Relaxed structures from a DFT study of the reaction SiBr2* → SiBr* + Br* on Si-terminated C54-TiSi2(111) precovered with 17.6 Si per nm²

They can include metastable forms and reference structures, such as a clean host or a free molecule. Learned potentials proposed many of the starting structures, and made any amorphous part.

A slab (Si72Ti24), relaxed in rev-vdW-DF2 with the first 30 atoms held:
96
Lattice="11.8869 0 0 -3.2621 11.4608 0 0 0 25" pbc="T T F"
Si 0.07 2.651 6
Si 6.014 2.651 6
Si 2.945 6.471 6
Si 8.889 6.471 6
Si -0.123 10.292 6
Si 5.82 10.292 6
Si 3.042 1.896 6.934
Si 8.986 1.896 6.934
Si -0.026 5.716 6.934
Si 5.917 5.716 6.934
Si 2.849 9.536 6.934
Si 8.792 9.536 6.934
Ti 5.072 0.384 7.256
Ti 11.016 0.384 7.256
Ti 2.004 4.204 7.256
Ti 7.947 4.204 7.256
Ti -1.065 8.024 7.256
Ti 4.879 8.024 7.256
Ti -0.968 3.448 8.19
Ti 4.975 3.448 8.19
Ti 1.907 7.269 8.19
Ti 7.85 7.269 8.19
Ti -1.162 11.089 8.19
Ti 4.782 11.089 8.19
Si 1.062 1.936 8.512
Si 7.005 1.936 8.512
Si 3.937 5.757 8.512
Si 9.88 5.757 8.512
Si 0.868 9.577 8.512
Si 6.812 9.577 8.512
Si 3.987 1.203 9.415
Si 9.951 1.193 9.423
Si 0.937 5.042 9.406
Si 6.86 5.02 9.433
Si -2.115 8.827 9.414
Si 3.797 8.856 9.426
Si 2.878 3.456 9.64
Si 8.846 3.467 9.745
Si -0.145 7.273 9.692
Si 5.754 7.278 9.721
Si 2.711 11.13 9.737
Si 8.662 11.069 9.687
Si -0.017 2.673 10.635
Si 2.869 6.537 10.604
Si 8.806 6.465 10.638
Si -0.21 10.317 10.625
Si 5.951 2.701 10.658
Si 5.689 10.297 10.677
Ti 1.995 1.138 11.019
Ti -1.027 4.968 11.009
Ti 7.74 8.754 10.952
Ti 7.978 1.173 11.058
Ti 4.879 4.998 11.067
Ti 1.805 8.853 11.054
Ti 10.973 0.359 11.935
Ti 1.861 4.241 11.855
Ti -1.13 8.001 11.914
Ti 4.875 0.414 11.979
Si 3.891 2.752 11.975
Ti 4.759 7.99 12.047
Si 9.886 2.699 12.085
Ti 7.812 4.176 12.089
Si 0.954 6.602 12.132
Si -2.194 10.278 12.095
Si 6.835 6.569 12.166
Si 3.704 10.389 12.225
Si 6.688 9.651 13.014
Si 0.898 2.199 13.091
Si 6.878 1.876 13.189
Si 3.458 5.823 13.215
Si 9.772 5.787 13.161
Si 0.546 9.666 13.239
Si 8.698 8.138 13.313
Si 2.594 8.154 13.396
Si 8.9 0.454 13.452
Si 5.517 4.161 13.471
Si 2.668 0.413 13.563
Si 0.042 4.775 13.632
Si 4.294 2.058 14.364
Si 9.596 3.633 14.389
Si -2.756 10.941 14.412
Si 10.955 1.366 14.462
Si 2.452 3.698 14.488
Si 7.541 5.837 14.454
Si -0.505 7.176 14.463
Si 5.305 6.725 14.581
Si 3.881 10.552 14.662
Si 7.325 3.471 15.042
Si 5.705 8.969 15.068
Si 1.702 7.071 15.413
Si 1.798 9.433 15.355
Si 6.278 1.297 15.51
Si 8.166 8.997 15.491
Si 0.045 3.327 15.572
Si 3.508 5.518 15.794
Si 9.358 6.828 15.938
